Relaxed point defects in Ti2Sn3O10 (Cmm2)

Each is one defect in a periodic cell, named by the atoms that it adds and removes. Nearby atoms may have rearranged, and its site needn't be the most stable one. Unless it was free, the lattice is the bulk crystal's, which may come from another functional.

Sn in place of one O atom (O79Sn25Ti16, charge +5, atomic moments summing to 0.7 μB), loosely relaxed in r2SCAN:
120
Lattice="6.6335 -6.6432 0 -6.6335 -6.6432 0 0 0 -15.5515" pbc="T T T"
Ti 3.308 -9.968 -15.541
O -4.668 -6.672 -15.545
Ti 0.021 -6.655 -15.541
Ti 3.31 -3.333 -15.541
Ti 0.009 -0.026 -15.542
O 0.005 -12.056 -14.044
Sn -0.014 -9.977 -14.035
O -3.296 -8.734 -14.034
O 3.316 -8.729 -14.04
O 0.001 -7.902 -14.032
Sn -3.282 -6.654 -14.032
Sn 3.306 -6.65 -14.042
O 0.023 -5.416 -14.035
O -3.313 -4.575 -14.04
O 3.306 -4.577 -14.036
Sn 0.012 -3.343 -14.041
O 0.001 -1.259 -14.041
Ti 0.015 -6.668 -12.573
Ti -3.32 -3.329 -12.581
Ti 3.312 -3.332 -12.573
Ti 0.003 -0.008 -12.587
O -1.348 -9.989 -12.479
O 1.359 -9.98 -12.506
O -4.678 -6.661 -12.532
O -1.957 -6.652 -12.484
O 1.98 -6.67 -12.488
O 4.689 -6.657 -12.522
O -1.36 -3.328 -12.514
O 1.351 -3.315 -12.491
O 0.037 -12.029 -10.967
Sn 0.028 -9.99 -10.958
O -3.332 -8.691 -10.977
O 3.331 -8.701 -10.969
O 0.03 -7.945 -10.987
Sn -3.367 -6.652 -11.001
Sn 3.379 -6.667 -10.982
O 0.024 -5.354 -11.009
O -3.343 -4.618 -10.98
O 3.318 -4.63 -10.994
Sn -0.04 -3.319 -10.973
O 0.008 -1.285 -10.964
Sn 0.068 -6.623 -9.455
Sn 3.272 -9.994 -9.4
Sn -6.571 -6.653 -9.39
O -1.965 -6.652 -9.425
Sn 3.29 -3.356 -9.43
O -1.301 -10.004 -9.315
O 2.071 -6.651 -9.338
O 4.618 -6.605 -9.255
O -1.295 -3.382 -9.271
O 1.257 -3.351 -9.313
O 1.226 -10 -9.236
O -4.511 -6.639 -9.225
Ti -3.012 -6.832 -7.992
Ti -0.164 -9.753 -7.871
Ti 3.259 -6.55 -7.928
Ti 0.04 -3.425 -7.9
O -3.305 -8.66 -7.781
O 3.326 -8.619 -7.827
O -0.08 -7.918 -7.804
O -0.017 -5.348 -7.773
O 3.287 -4.654 -7.772
O 0.024 -1.372 -7.791
O -3.364 -4.663 -7.673
O 0.083 -12.093 -7.627
O -1.346 -9.984 -6.382
O -2.054 -6.663 -6.378
O 1.954 -6.672 -6.356
Sn -4.914 -5.193 -6.399
O 1.324 -3.35 -6.369
O 1.3 -9.894 -6.345
Ti 3.548 -9.637 -6.34
Ti 6.222 -6.993 -6.34
O 4.476 -6.738 -6.338
Ti 0.082 -6.585 -6.276
Ti 3.249 -3.375 -6.289
O -1.27 -3.219 -6.342
O 0.135 -12.054 -4.962
O -3.42 -4.658 -4.93
Sn -0.114 -9.884 -4.757
O -3.315 -8.727 -4.813
O 3.329 -8.686 -4.77
O -0.097 -7.866 -4.789
O -0.008 -5.396 -4.8
O 3.284 -4.589 -4.812
O 0.034 -1.294 -4.808
Sn -3.068 -6.748 -4.655
Sn 3.23 -6.613 -4.722
Sn 0.044 -3.365 -4.748
O -1.321 -10.035 -3.169
O 1.258 -9.979 -3.237
O -4.545 -6.66 -3.24
Sn -6.583 -6.636 -3.154
O 4.641 -6.598 -3.237
O -1.319 -3.389 -3.225
O 1.283 -3.337 -3.168
O 2.036 -6.664 -3.139
O -1.955 -6.594 -3.062
Sn 0.046 -6.649 -3.078
Sn -3.349 -3.361 -3.137
Sn 3.293 -3.356 -3.103
O 0.048 -12.031 -1.552
Sn 0.01 -9.992 -1.561
O 3.337 -8.708 -1.556
Sn 3.379 -6.663 -1.56
Sn -0.036 -3.326 -1.569
O -0.002 -1.278 -1.565
O -3.309 -8.697 -1.535
O 0.01 -7.95 -1.516
Sn -3.344 -6.655 -1.528
O 0.03 -5.369 -1.5
O -3.356 -4.612 -1.535
O 3.314 -4.622 -1.513
O -1.351 -9.996 -0.026
O 1.354 -9.974 -0.014
O 1.984 -6.676 -0.037
O 4.689 -6.658 -0.008
O -1.956 -6.645 -0.022
O -1.357 -3.331 -0.017
O 1.349 -3.309 -0.034
